Relaxed structures from a DFT study of the Ga vacancy at the threading screw (c-type) dislocation in GaN (P63mc)

They can include metastable forms and reference structures, such as a clean host or a free molecule. Learned potentials proposed many of the starting structures, and made any amorphous part.

The defect in the dipole's cell (Ga335N336, charge -1), relaxed in r2SCAN:
671
Lattice="17.5781 -19.2567 2.5678 20.6375 19.2567 -2.5087 0 0 10.3674" pbc="T T T"
N 16.959 10.536 -1.304
N 23.306 10.559 -1.325
N 15.38 13.292 -1.315
N 24.892 13.323 -1.305
N 20.132 10.553 -1.237
N 18.541 13.313 -1.152
N 21.717 13.323 -1.155
N 23.292 16.09 -0.987
Ga 13.746 8.701 -0.877
Ga 26.52 8.707 -0.949
N 20.118 16.082 -0.924
Ga 24.924 11.465 -0.758
Ga 16.939 8.704 -0.662
Ga 23.329 8.718 -0.703
Ga 15.344 11.45 -0.744
Ga 15.343 5.951 -0.643
Ga 21.736 5.97 -0.55
Ga 20.134 8.714 -0.603
Ga 18.533 11.459 -0.593
Ga 21.729 11.466 -0.601
Ga 18.542 5.962 -0.514
Ga 16.933 14.206 -0.51
Ga 23.319 14.217 -0.512
Ga 20.124 14.212 -0.439
Ga 16.957 3.212 -0.329
Ga 20.152 3.219 -0.301
N 4.248 3.242 -0.245
Ga 18.521 16.96 -0.207
Ga 21.704 16.964 -0.214
Ga 12.201 0.46 0.022
Ga 15.392 0.466 -0.01
Ga 18.586 0.469 -0.005
Ga 21.785 0.478 -0.017
N 32.803 3.219 -0.05
N 7.495 3.233 0.068
N 9.266 0.385 0.235
Ga 2.628 2.289 0.235
Ga 23.404 -2.256 0.407
Ga 5.826 2.287 0.358
Ga 34.439 2.273 0.369
N 31.2 5.935 0.398
Ga 13.826 -2.287 0.475
N 29.529 3.147 0.501
N 9.05 5.957 0.525
N 28.314 -3.202 0.648
Ga 31.236 2.271 0.611
Ga 26.614 -2.317 0.708
N 27.681 0.144 0.697
N 10.616 8.715 0.738
N 29.644 8.716 0.674
Ga 24.982 -5.009 0.844
N 8.949 -3.152 0.765
N 10.739 3.218 0.821
Ga 32.852 5.01 0.791
N 28.042 5.949 0.809
N 29.789 -5.963 0.915
N 7.427 -5.933 0.896
Ga 12.239 -5.032 0.892
Ga 10.634 -2.25 0.93
Ga 9.049 2.388 0.882
Ga 7.391 5.035 0.887
N 12.218 5.951 0.996
N 26.478 8.723 1.008
Ga 10.643 -7.785 1.108
Ga 26.566 -7.772 1.137
N 26.433 3.172 1.149
N 13.786 8.706 1.079
Ga 29.661 4.961 1.196
N 24.89 5.952 1.195
Ga 8.982 7.786 1.181
N 15.381 11.45 1.212
N 24.894 11.491 1.199
Ga 9.059 -4.995 1.343
Ga 28.158 -4.998 1.309
N 5.813 -3.168 1.309
N 31.406 -3.212 1.309
N 15.367 5.926 1.314
N 16.957 8.694 1.293
N 23.306 8.72 1.252
Ga 27.993 2.045 1.365
N 13.798 3.141 1.447
Ga 10.579 5.028 1.41
N 18.545 5.937 1.441
N 21.72 5.949 1.404
N 20.131 8.709 1.351
N 18.545 11.467 1.362
N 21.719 11.48 1.354
N 16.965 14.224 1.446
N 23.304 14.25 1.444
Ga 7.473 -7.786 1.462
Ga 29.734 -7.792 1.521
N 23.309 3.182 1.54
Ga 28.104 7.771 1.464
N 20.131 14.236 1.516
N 34.529 -3.181 1.587
N 16.968 3.167 1.629
Ga 12.158 7.793 1.572
N 7.164 -0.373 1.662
N 20.145 3.179 1.655
Ga 26.523 5.013 1.679
Ga 13.747 10.546 1.704
Ga 26.518 10.549 1.675
N 18.543 16.992 1.749
N 21.711 17 1.742
Ga 31.338 -5.058 1.792
Ga 5.874 -5.039 1.769
N 4.168 -0.392 1.808
Ga 24.927 7.794 1.786
Ga 7.395 -2.257 1.883
Ga 29.843 -2.263 1.884
N 1.033 -0.41 1.861
N 29.925 -0.402 1.898
N 32.974 -0.401 1.892
N 36.095 -0.413 1.936
N 15.414 0.395 1.947
N 21.771 0.42 1.944
N 24.929 0.405 1.892
Ga 13.748 5.031 1.884
Ga 15.341 7.788 1.865
Ga 16.943 10.532 1.928
Ga 23.33 10.552 1.905
Ga 15.357 13.264 1.922
Ga 24.925 13.309 1.922
N 12.252 0.293 1.978
N 18.589 0.417 1.952
Ga 23.335 5.055 2.015
Ga 18.54 7.793 2
Ga 21.735 7.802 1.973
Ga 20.135 10.547 1.993
Ga 12.228 2.221 2.062
Ga 16.947 5.043 2.1
Ga 20.144 5.05 2.139
Ga 18.536 13.289 2.078
Ga 21.729 13.299 2.074
Ga 4.248 -2.283 2.187
Ga 32.924 -2.294 2.242
Ga 24.926 2.315 2.166
N 2.622 2.353 2.191
Ga 23.32 16.054 2.24
N 15.393 -16.029 2.293
N 18.608 -16.023 2.25
N 17.014 -2.338 2.276
N 20.206 -2.326 2.264
Ga 8.806 0.341 2.309
Ga 15.38 2.288 2.319
N 34.449 2.342 2.329
N 5.806 2.381 2.308
Ga 20.125 16.042 2.305
N 13.834 -2.363 2.428
N 23.409 -2.322 2.367
Ga 18.563 2.3 2.385
Ga 21.749 2.308 2.356
N 16.999 -13.29 2.491
N 20.211 -13.282 2.514
N 18.611 -5.071 2.488
N 13.782 -13.296 2.616
N 18.606 -10.548 2.605
N 17.006 -7.815 2.624
N 20.211 -7.804 2.627
N 15.414 -5.084 2.576
N 21.811 -5.06 2.554
Ga 2.605 0.462 2.593
Ga 5.719 0.473 2.586
N 31.24 2.366 2.566
N 23.425 -13.283 2.705
N 15.397 -10.557 2.664
N 21.814 -10.54 2.698
N 26.629 -2.374 2.656
Ga 17.008 -0.453 2.695
Ga 26.475 -0.471 2.662
Ga 20.185 -0.442 2.692
Ga 23.357 -0.424 2.724
Ga 31.402 0.447 2.692
Ga 34.513 0.445 2.701
Ga 37.667 0.455 2.674
N 32.841 5.065 2.746
Ga 17.006 -16.972 2.8
N 13.804 -7.825 2.775
N 23.413 -7.793 2.787
N 12.227 -5.096 2.845
N 25.006 -5.043 2.801
Ga 13.847 -0.461 2.751
N 8.962 2.269 2.837
N 7.421 5.064 2.842
N 12.185 -10.554 2.869
N 25.016 -10.539 2.947
N 10.677 -2.423 2.89
Ga 18.615 -3.2 2.979
Ga 21.801 -3.185 3.028
Ga 4.202 3.215 2.981
Ga 15.406 -14.229 3.103
Ga 18.602 -14.221 3.056
N 10.601 -7.781 3.066
N 26.603 -7.779 3.094
Ga 15.442 -3.214 3.061
Ga 10.718 -0.538 3.107
N 9.027 7.775 3.139
Ga 21.791 -14.217 3.154
Ga 17.009 -11.474 3.225
Ga 20.198 -11.463 3.245
Ga 17.024 -5.964 3.2
Ga 20.207 -5.948 3.194
Ga 32.855 3.181 3.184
N 29.62 4.987 3.151
Ga 15.423 -8.727 3.326
Ga 18.61 -8.712 3.257
Ga 21.795 -8.701 3.342
Ga 23.388 -5.935 3.35
N 9.005 -4.998 3.305
N 28.204 -5.022 3.269
Ga 24.991 -3.161 3.256
Ga 7.377 3.181 3.28
Ga 13.815 -11.482 3.353
Ga 23.383 -11.461 3.421
N 7.427 -7.763 3.42
Ga 13.847 -5.984 3.369
Ga 12.299 -3.248 3.354
N 27.911 2.153 3.4
N 10.623 4.976 3.373
N 28.062 7.772 3.423
Ga 12.227 -8.724 3.538
N 29.778 -7.784 3.479
N 12.196 7.762 3.53
Ga 10.629 -11.503 3.62
Ga 24.974 -8.699 3.577
Ga 29.607 3.095 3.619
N 26.455 5.017 3.637
Ga 31.261 5.903 3.616
N 26.483 10.552 3.632
Ga 10.649 -5.948 3.704
Ga 26.558 -5.932 3.683
N 5.841 -4.985 3.729
Ga 8.976 5.932 3.748
N 24.889 7.791 3.742
N 13.774 10.545 3.661
N 31.404 -5.074 3.751
N 29.906 -2.409 3.805
N 7.427 -2.175 3.842
N 13.79 4.991 3.842
N 15.366 7.773 3.821
Ga 9.054 -8.716 3.858
Ga 28.143 -8.703 3.928
Ga 28.173 -3.193 3.891
N 21.715 7.795 3.927
Ga 29.692 8.693 3.9
N 16.949 10.548 3.883
N 20.127 10.557 3.948
N 23.306 10.559 3.86
N 15.35 13.322 3.879
N 24.89 13.323 3.879
Ga 9.076 -3.174 3.97
N 12.24 2.178 4.008
Ga 10.566 3.141 4.014
N 23.293 5.034 3.969
Ga 28.107 5.927 4.043
N 18.541 7.786 3.954
Ga 10.567 8.711 3.964
N 18.529 13.322 4.034
N 21.712 13.325 4.03
Ga 29.736 -5.952 4.138
Ga 7.473 -5.943 4.123
N 4.253 -2.235 4.144
N 24.843 2.263 4.118
N 16.959 5.016 4.054
N 20.13 5.029 4.093
N 32.97 -2.275 4.204
Ga 12.15 5.939 4.223
Ga 26.521 8.705 4.235
N 23.286 16.091 4.198
N 15.38 2.248 4.273
N 18.553 2.266 4.34
N 21.717 2.273 4.31
Ga 13.742 8.711 4.306
N 20.103 16.087 4.262
Ga 26.513 3.203 4.35
Ga 24.927 5.963 4.421
Ga 15.332 11.468 4.444
Ga 24.923 11.465 4.427
Ga 5.894 -3.182 4.533
N 2.65 0.502 4.547
N 5.852 0.535 4.519
Ga 15.341 5.956 4.54
Ga 16.934 8.712 4.523
Ga 23.33 8.716 4.481
Ga 31.379 -3.301 4.574
Ga 29.902 -0.621 4.647
N 20.164 -0.479 4.648
N 26.406 -0.458 4.617
N 31.457 0.487 4.641
N 37.686 0.493 4.63
Ga 28.004 0.558 4.623
Ga 21.734 5.974 4.634
Ga 20.132 8.718 4.581
Ga 18.527 11.466 4.593
Ga 21.727 11.467 4.584
N 13.778 -0.51 4.708
N 16.979 -0.49 4.651
N 23.326 -0.467 4.68
N 34.533 0.485 4.659
Ga 13.742 3.202 4.67
Ga 18.539 5.967 4.67
Ga 16.919 14.22 4.676
Ga 20.117 14.216 4.748
Ga 23.316 14.217 4.673
N 17.009 -16.915 4.758
Ga 34.521 -3.227 4.812
Ga 23.33 3.238 4.77
N 18.601 -3.225 4.934
Ga 7.508 -0.405 4.902
N 4.252 3.245 4.939
Ga 16.953 3.215 4.855
Ga 20.145 3.225 4.883
N 18.605 -14.171 5.011
N 15.393 -3.234 5.018
N 21.808 -3.215 4.984
Ga 4.26 -0.451 5.042
Ga 18.498 16.963 4.983
Ga 21.694 16.965 4.972
N 15.403 -14.178 5.059
N 21.802 -14.163 5.108
N 20.215 -5.958 5.149
Ga 1.062 -0.461 5.093
N 10.468 -0.408 5.089
Ga 24.911 0.527 5.14
N 32.825 3.216 5.139
N 17.005 -11.441 5.179
N 20.21 -11.432 5.199
N 18.611 -8.7 5.211
N 17.006 -5.967 5.154
N 25.035 -3.178 5.216
Ga 32.956 -0.499 5.162
Ga 36.104 -0.472 5.175
Ga 12.199 0.461 5.207
Ga 15.387 0.467 5.175
Ga 18.573 0.472 5.181
Ga 21.748 0.49 5.183
N 13.799 -11.449 5.309
N 15.402 -8.708 5.28
N 21.819 -8.694 5.297
N 13.794 -5.969 5.325
N 23.426 -5.945 5.307
N 12.167 -3.211 5.318
N 7.497 3.235 5.253
N 23.411 -11.442 5.376
N 9.267 0.386 5.423
Ga 2.634 2.29 5.419
Ga 15.411 -16.057 5.519
Ga 18.6 -16.047 5.478
N 12.193 -8.714 5.495
N 25.015 -8.706 5.535
Ga 17.007 -2.284 5.504
Ga 20.196 -2.273 5.491
Ga 5.829 2.288 5.543
N 10.597 -11.486 5.578
N 26.612 -5.943 5.64
Ga 23.38 -2.248 5.586
Ga 34.459 2.269 5.552
N 29.561 3.148 5.598
N 31.215 5.939 5.576
Ga 17.005 -13.302 5.72
Ga 20.192 -13.292 5.742
N 10.587 -5.944 5.664
Ga 18.609 -5.033 5.718
Ga 13.824 -2.287 5.66
N 9.052 5.961 5.709
Ga 13.815 -13.313 5.843
Ga 18.603 -10.543 5.834
N 9.014 -8.713 5.815
Ga 15.422 -5.043 5.806
Ga 21.798 -5.017 5.786
N 28.181 -3.141 5.848
Ga 31.262 2.216 5.756
Ga 23.375 -13.296 5.931
Ga 15.413 -10.555 5.894
Ga 21.792 -10.534 5.927
N 28.188 -8.715 5.886
Ga 17.013 -7.794 5.854
Ga 20.203 -7.781 5.857
N 8.947 -3.152 5.949
Ga 26.543 -2.127 5.931
N 10.617 8.724 5.921
N 29.647 8.716 5.857
Ga 13.823 -7.803 6.004
Ga 23.391 -7.768 6.016
Ga 24.982 -4.981 6.023
N 10.74 3.22 6.006
Ga 32.86 5.004 5.975
N 28.058 5.942 5.999
Ga 12.221 -10.567 6.094
N 7.426 -5.934 6.08
N 29.763 -5.93 6.095
Ga 12.238 -5.033 6.076
Ga 10.632 -2.251 6.114
Ga 9.052 2.388 6.066
Ga 7.393 5.038 6.071
Ga 24.976 -10.542 6.174
N 12.219 5.956 6.18
N 26.481 8.72 6.192
Ga 10.641 -7.787 6.292
Ga 26.56 -7.764 6.322
N 26.481 3.16 6.304
N 13.785 8.717 6.262
Ga 29.693 4.954 6.364
N 24.894 5.949 6.374
Ga 8.983 7.791 6.364
N 23.307 8.719 6.435
N 15.365 11.486 6.398
N 24.894 11.491 6.383
Ga 9.058 -4.995 6.527
Ga 28.121 -4.967 6.482
N 5.81 -3.168 6.493
N 31.319 -3.146 6.528
N 15.367 5.93 6.498
N 16.952 8.706 6.477
N 20.13 8.712 6.535
N 18.538 11.477 6.546
N 21.716 11.482 6.538
Ga 7.472 -7.787 6.646
N 13.8 3.143 6.631
Ga 10.581 5.03 6.594
N 18.546 5.94 6.625
N 21.725 5.947 6.589
Ga 28.109 7.768 6.649
N 16.948 14.249 6.629
N 23.3 14.25 6.629
Ga 29.724 -7.77 6.702
N 23.335 3.176 6.727
N 20.122 14.241 6.701
N 34.494 -3.162 6.771
N 7.162 -0.373 6.848
N 29.625 -0.288 6.775
N 28.278 0.301 6.766
Ga 28.139 2.274 6.801
N 16.972 3.168 6.813
N 20.156 3.178 6.84
Ga 12.158 7.798 6.755
Ga 26.527 5.014 6.862
Ga 26.518 10.547 6.858
Ga 13.743 10.558 6.888
N 18.518 17 6.936
N 21.701 17.001 6.926
Ga 5.872 -5.039 6.954
Ga 31.298 -5.023 6.994
Ga 29.681 -2.203 6.987
N 1.016 -0.409 7.048
N 4.162 -0.392 6.993
Ga 15.34 7.793 7.048
Ga 24.929 7.792 6.97
Ga 7.392 -2.257 7.067
N 32.82 -0.385 7.124
N 36.048 -0.41 7.132
N 15.418 0.396 7.131
N 18.6 0.417 7.138
N 21.804 0.42 7.14
N 25.075 0.391 7.118
Ga 13.749 5.033 7.068
Ga 16.931 10.55 7.11
Ga 23.328 10.553 7.088
Ga 15.324 13.315 7.101
Ga 24.923 13.31 7.106
N 12.254 0.294 7.162
Ga 12.23 2.222 7.246
Ga 23.343 5.05 7.201
Ga 18.537 7.798 7.183
Ga 21.735 7.801 7.157
Ga 20.13 10.551 7.177
Ga 16.949 5.045 7.283
Ga 20.146 5.051 7.323
Ga 18.521 13.301 7.261
Ga 21.723 13.303 7.258
N 18.616 -16.019 7.434
Ga 4.243 -2.283 7.371
N 20.21 -2.324 7.448
Ga 32.877 -2.283 7.446
Ga 24.966 2.301 7.35
N 2.618 2.352 7.375
Ga 23.313 16.055 7.423
N 15.407 -16.026 7.476
N 17.016 -2.337 7.459
N 23.412 -2.315 7.541
Ga 8.805 0.341 7.497
Ga 15.383 2.289 7.503
Ga 21.767 2.308 7.543
N 34.433 2.34 7.509
N 5.804 2.38 7.492
Ga 20.108 16.05 7.488
N 13.835 -2.363 7.612
Ga 18.571 2.301 7.569
N 17.003 -13.288 7.675
N 20.214 -13.279 7.698
N 18.613 -5.069 7.672
N 21.815 -5.052 7.74
N 31.195 2.356 7.728
N 13.788 -13.295 7.8
N 15.399 -10.556 7.848
N 18.608 -10.545 7.789
N 17.008 -7.813 7.808
N 20.213 -7.8 7.811
N 15.415 -5.083 7.76
Ga 2.595 0.462 7.778
Ga 5.715 0.473 7.77
N 23.427 -13.28 7.89
N 21.818 -10.535 7.883
N 26.625 -2.182 7.93
Ga 13.85 -0.461 7.935
Ga 17.015 -0.452 7.879
Ga 20.208 -0.44 7.877
Ga 23.443 -0.415 7.884
Ga 31.141 0.437 7.91
Ga 34.429 0.446 7.885
Ga 37.638 0.454 7.861
N 32.835 5.055 7.931
Ga 17.016 -16.971 7.984
N 13.805 -7.824 7.958
N 23.419 -7.779 7.972
N 12.227 -5.096 8.028
N 25.022 -5.006 7.979
N 8.962 2.27 8.02
N 7.42 5.063 8.025
N 12.188 -10.553 8.051
N 25.018 -10.532 8.131
N 10.677 -2.424 8.074
Ga 26.847 -0.239 8.073
Ga 18.605 -14.218 8.24
N 10.601 -7.781 8.25
Ga 15.443 -3.213 8.245
Ga 18.619 -3.197 8.162
Ga 21.812 -3.173 8.212
Ga 4.199 3.214 8.164
Ga 15.411 -14.228 8.288
Ga 21.793 -14.215 8.338
N 26.606 -7.759 8.28
Ga 10.719 -0.538 8.289
N 29.638 5.013 8.332
N 9.028 7.772 8.322
Ga 17.011 -11.472 8.409
Ga 20.201 -11.46 8.428
Ga 18.612 -8.71 8.441
Ga 17.026 -5.962 8.383
Ga 20.212 -5.944 8.377
N 28.204 -4.973 8.444
Ga 25.018 -3.109 8.419
Ga 32.82 3.16 8.351
Ga 13.817 -11.481 8.537
Ga 15.424 -8.726 8.509
Ga 21.801 -8.694 8.525
Ga 23.403 -5.915 8.527
N 9.005 -4.998 8.489
Ga 12.3 -3.247 8.538
Ga 7.376 3.181 8.463
Ga 23.385 -11.456 8.605
N 7.427 -7.763 8.604
Ga 13.848 -5.983 8.552
N 10.623 4.975 8.556
N 28.062 7.78 8.606
Ga 12.228 -8.723 8.722
N 29.776 -7.759 8.66
N 27.951 2.293 8.681
N 12.198 7.757 8.713
Ga 10.634 -11.5 8.803
Ga 24.979 -8.689 8.761
N 26.44 5.036 8.816
Ga 31.267 5.918 8.802
N 13.784 10.53 8.844
N 26.483 10.554 8.815
Ga 10.649 -5.947 8.887
Ga 26.565 -5.904 8.867
N 5.839 -4.985 8.912
N 31.356 -4.977 8.945
Ga 29.604 3.149 8.904
Ga 8.976 5.93 8.931
N 24.886 7.797 8.925
Ga 9.055 -8.717 9.041
N 7.425 -2.176 9.026
N 29.797 -2.076 8.975
N 13.791 4.989 9.026
N 15.37 7.767 9.004
Ga 28.145 -8.692 9.11
Ga 28.196 -3.13 9.054
N 18.546 7.78 9.137
N 21.717 7.792 9.111
Ga 10.568 8.705 9.147
Ga 29.693 8.696 9.084
Ga 9.075 -3.174 9.153
N 12.241 2.178 9.191
Ga 10.566 3.14 9.197
N 16.962 5.013 9.238
N 23.296 5.029 9.154
Ga 28.101 5.932 9.216
Ga 7.472 -5.943 9.307
Ga 29.725 -5.927 9.327
N 4.248 -2.235 9.328
N 24.864 2.252 9.307
N 20.133 5.023 9.277
N 32.928 -2.232 9.393
Ga 12.151 5.935 9.406
N 15.382 2.247 9.457
N 18.559 2.263 9.523
N 21.729 2.267 9.495
Ga 26.534 3.212 9.553
Ga 24.925 5.969 9.606
Ga 5.891 -3.182 9.716
Ga 31.261 -3.149 9.728
N 2.638 0.501 9.73
N 5.847 0.534 9.703
N 16.987 -0.49 9.835
N 20.185 -0.481 9.832
N 23.383 -0.487 9.843
N 34.45 0.497 9.834
N 37.655 0.492 9.814
N 17.001 -16.917 9.941
N 13.781 -0.509 9.891
N 31.194 0.528 9.865
Ga 13.744 3.201 9.853
Ga 34.481 -3.202 10
Ga 23.344 3.229 9.951
N 18.607 -3.224 10.118
Ga 7.506 -0.406 10.084
N 26.67 -0.403 10.102
N 15.401 -14.184 10.243
N 18.603 -14.173 10.195
N 15.396 -3.233 10.201
N 21.822 -3.213 10.171
Ga 4.252 -0.451 10.225
N 21.801 -14.164 10.292
N 17.007 -5.967 10.338
N 20.218 -5.958 10.332
Ga 1.043 -0.459 10.273
Ga 32.822 -0.452 10.312
Ga 36.051 -0.46 10.348
N 10.468 -0.408 10.271
Ga 24.961 0.507 10.301
N 17.005 -11.443 10.363
N 20.209 -11.434 10.382
N 18.611 -8.701 10.395
N 25.039 -3.213 10.384
Ga 29.55 -0.329 10.426
N 13.798 -11.453 10.493
N 15.403 -8.709 10.464
N 21.818 -8.696 10.479
N 13.795 -5.968 10.509
N 23.428 -5.953 10.486
N 12.169 -3.21 10.502
N 23.411 -11.443 10.56
Ga 15.398 -16.064 10.702
Ga 18.594 -16.05 10.662
N 12.195 -8.711 10.679
N 25.017 -8.708 10.718
Ga 17.012 -2.284 10.687
Ga 20.205 -2.274 10.675
N 10.603 -11.475 10.761
N 10.589 -5.943 10.847
N 26.627 -5.948 10.827
Ga 17.002 -13.306 10.903
Ga 20.19 -13.294 10.926
Ga 18.611 -5.033 10.901
Ga 13.81 -13.321 11.025
Ga 18.602 -10.544 11.018
N 9.015 -8.711 10.998
Ga 17.014 -7.794 11.038
Ga 20.203 -7.782 11.04
Ga 15.424 -5.042 10.99
Ga 21.802 -5.02 10.966
Ga 23.374 -13.297 11.114
Ga 15.413 -10.557 11.077
Ga 21.791 -10.536 11.11
N 28.193 -8.723 11.067
Ga 13.825 -7.801 11.188
Ga 23.39 -7.775 11.198
Ga 12.225 -10.563 11.278
Ga 24.976 -10.545 11.357
